Relaxed crystal structures

SrAg4Sb2 (R-3m), relaxed in vdW-DF-cx:
{"group": "R-3m", "cell": {"a": 4.702, "c": 24.788}, "sites": [["Sr", "3a", 0, 0, 0], ["Sb", "6c", 0, 0, 0.2565], ["Ag", "6c", 0, 0, 0.1431], ["Ag", "6c", 0, 0, 0.437]]}

Bi4Se3 (R-3m), relaxed in vdW-DF-cx:
{"group": "R-3m", "cell": {"a": 4.276, "c": 39.564}, "sites": [["Se", "3a", 0, 0, 0], ["Bi", "6c", 0, 0, 0.2869], ["Se", "6c", 0, 0, 0.4182], ["Bi", "6c", 0, 0, 0.1447]]}

Bi4Te2S (R-3m), relaxed in vdW-DF-cx:
{"group": "R-3m", "cell": {"a": 4.352, "c": 40.655}, "sites": [["S", "3a", 0, 0, 0], ["Bi", "6c", 0, 0, 0.293], ["Te", "6c", 0, 0, 0.4167], ["Bi", "6c", 0, 0, 0.1458]]}

Sn4Sb2Se (R-3m), relaxed in vdW-DF-cx:
{"group": "R-3m", "cell": {"a": 4.348, "c": 36.382}, "sites": [["Se", "3a", 0, 0, 0], ["Sn", "6c", 0, 0, 0.2886], ["Sb", "6c", 0, 0, 0.4287], ["Sn", "6c", 0, 0, 0.1389]]}

Pb4Bi2Se (R-3m), relaxed in vdW-DF-cx:
{"group": "R-3m", "cell": {"a": 4.574, "c": 37.371}, "sites": [["Se", "3a", 0, 0, 0], ["Pb", "6c", 0, 0, 0.2915], ["Bi", "6c", 0, 0, 0.4274], ["Pb", "6c", 0, 0, 0.1375]]}

Bi4Po3 (R-3m), relaxed in vdW-DF-cx:
{"group": "R-3m", "cell": {"a": 4.519, "c": 41.944}, "sites": [["Po", "3a", 0, 0, 0], ["Bi", "6c", 0, 0, 0.2851], ["Po", "6c", 0, 0, 0.4246], ["Bi", "6c", 0, 0, 0.1468]]}

Tl2Sn2Te3 (R-3m), relaxed in vdW-DF-cx:
{"group": "R-3m", "cell": {"a": 4.565, "c": 37.824}, "sites": [["Te", "3a", 0, 0, 0], ["Sn", "6c", 0, 0, 0.2869], ["Te", "6c", 0, 0, 0.4261], ["Tl", "6c", 0, 0, 0.1396]]}

Tl2Sn2Po3 (R-3m), relaxed in vdW-DF-cx:
{"group": "R-3m", "cell": {"a": 4.662, "c": 38.2}, "sites": [["Po", "3a", 0, 0, 0], ["Sn", "6c", 0, 0, 0.2867], ["Po", "6c", 0, 0, 0.4272], ["Tl", "6c", 0, 0, 0.141]]}

Bi2SnTe4 (R-3m), relaxed in vdW-DF-cx:
{"group": "R-3m", "cell": {"a": 4.415, "c": 40.997}, "sites": [["Sn", "3a", 0, 0, 0], ["Bi", "6c", 0, 0, 0.4276], ["Te", "6c", 0, 0, 0.1363], ["Te", "6c", 0, 0, 0.2885]]}
